Relaxed structures: Al0.1875Ga0.8125N/In0.125Al0.8125Ga0.0625N on GaN(10−10)

Each layer is strained to the substrate's lattice, and an alloy is one quasirandom cell.

Bulk In0.125Al0.8125Ga0.0625N, strained in its (10-10) plane (13 Al, 1 Ga, 2 In and 16 N atoms), relaxed in r2SCAN+rVV10:
32
Lattice="10.362 0 0 0 6.364 0 0 -3.182 5.4323" pbc="T T T"
N 6.074 1.556 0.891
Al 9.025 1.582 0.918
N 0.638 4.775 0.902
Al 3.832 4.778 0.924
N 5.789 4.813 0.892
Al 9.071 4.776 0.894
N 0.581 1.588 1.049
In 3.947 1.59 0.962
Al 1.227 -0.003 1.828
Al 6.53 -0.024 1.808
N 8.436 -0.027 1.802
Al 1.225 3.184 1.826
Ga 6.532 3.213 1.807
N 8.491 3.2 1.8
N 3.144 -0.12 1.89
N 3.15 3.304 1.887
Al 3.92 0.008 3.609
N 5.867 0.009 3.61
Al 9.024 0.021 3.617
N 0.551 0.136 3.569
N 0.562 3.047 3.572
Al 3.909 3.176 3.613
Al 9.036 3.156 3.622
N 5.843 3.174 3.65
N 3.404 -1.587 4.389
In 1.285 -1.588 4.504
Al 6.521 -1.592 4.493
N 8.457 -1.594 4.502
Al 1.269 1.589 4.515
N 3.242 1.589 4.515
Al 6.463 1.592 4.527
N 8.384 1.59 4.531

A superlattice of the two layers (32 Al, 28 Ga, 4 In and 64 N atoms), relaxed in r2SCAN:
128
Lattice="10.362 0 0 0 6.364 0 0 0 21.7912" pbc="T T T"
N 5.826 4.769 0.836
N 5.884 1.593 0.865
Ga 9.047 1.593 0.904
N 0.721 4.769 0.903
Ga 3.854 4.767 0.884
Ga 9.09 4.769 0.861
Ga 3.926 1.596 0.952
N 0.637 1.594 1.116
Ga 6.471 3.195 1.797
N 8.424 3.199 1.802
Al 1.284 6.348 1.847
Ga 6.481 6.349 1.783
N 8.433 6.345 1.798
N 3.191 6.362 1.801
Al 1.294 3.196 1.854
N 3.21 3.184 1.855
N 0.67 3.197 3.631
Al 3.874 3.184 3.63
N 5.779 3.183 3.622
Ga 9.079 3.186 3.634
N 0.677 6.348 3.632
Ga 3.878 6.362 3.627
N 5.836 6.362 3.618
Ga 9.077 6.359 3.635
N 3.266 1.625 4.519
Ga 6.467 1.596 4.537
N 8.433 1.592 4.549
N 3.266 4.738 4.512
Ga 6.468 4.767 4.539
Ga 1.302 1.593 4.551
Ga 1.306 4.77 4.57
N 8.428 4.771 4.553
N 0.7 1.589 6.422
Ga 3.862 1.59 6.379
N 5.824 1.592 6.377
Ga 9.088 1.59 6.388
N 0.691 4.775 6.422
Ga 3.872 4.772 6.355
N 5.828 4.771 6.375
Ga 9.084 4.774 6.386
Al 1.289 3.189 7.279
N 3.188 3.197 7.259
Ga 6.477 3.183 7.289
N 8.431 3.183 7.298
N 3.207 6.345 7.294
Al 1.3 6.357 7.28
Ga 6.467 6.363 7.29
N 8.422 6.363 7.297
N 5.778 0.002 9.117
N 0.67 3.204 9.062
Ga 3.873 3.207 9.078
N 5.838 3.184 9.131
Ga 9.074 3.196 9.135
N 0.664 6.344 9.055
Al 3.866 6.346 9.069
Ga 9.076 6.352 9.128
N 3.208 1.556 9.832
Ga 1.264 1.589 9.968
Ga 6.517 1.581 10.013
Ga 1.302 4.779 10.031
N 8.475 1.588 10.061
N 3.284 4.817 10.059
Ga 6.455 4.787 10.056
N 8.429 4.777 10.089
N 0.648 1.588 11.825
In 3.882 1.586 11.821
N 6.008 1.553 11.881
Al 9.07 1.582 11.858
N 0.62 4.777 11.881
Al 3.844 4.784 11.887
N 5.783 4.815 11.904
Al 9.072 4.778 11.87
Al 1.241 0.012 12.729
Al 1.24 3.171 12.723
N 8.493 3.185 12.739
N 8.435 6.355 12.743
Ga 6.525 3.199 12.763
N 3.154 3.298 12.814
N 3.145 6.252 12.83
Al 6.522 6.35 12.773
Al 3.92 0.011 14.546
Al 9.023 0.028 14.55
N 0.551 0.152 14.471
N 0.564 3.032 14.472
Al 3.909 3.172 14.545
N 5.866 0.009 14.567
N 5.842 3.174 14.603
Al 9.037 3.151 14.553
N 3.4 4.775 15.327
Al 1.272 1.59 15.437
In 1.277 4.777 15.407
Al 6.517 4.772 15.435
N 8.462 4.77 15.429
N 3.24 1.59 15.452
Al 6.461 1.592 15.469
N 8.383 1.591 15.46
Al 9.068 1.594 17.245
N 0.634 1.592 17.254
Al 3.832 1.595 17.288
N 5.786 1.63 17.257
N 6.062 4.739 17.258
In 3.93 4.771 17.344
Al 9.029 4.764 17.273
N 0.59 4.77 17.405
N 8.49 0.019 18.142
N 8.433 3.155 18.142
Al 1.223 0.01 18.191
Ga 6.526 0.033 18.165
Al 1.225 3.171 18.191
Al 6.524 3.156 18.161
N 3.146 0.139 18.27
N 3.139 3.044 18.27
N 5.852 3.188 19.949
N 0.546 3.298 19.938
N 0.558 6.247 19.944
Al 3.905 0.011 19.999
Al 3.917 3.17 19.988
Al 9.016 3.193 19.95
Al 9.028 6.348 19.959
N 5.829 6.356 20.002
N 8.406 1.589 20.816
N 3.218 4.767 20.806
Al 6.463 4.767 20.845
N 8.374 4.771 20.814
In 1.312 1.594 20.906
N 3.441 1.597 20.883
Al 6.461 1.594 20.853
Al 1.271 4.769 20.855
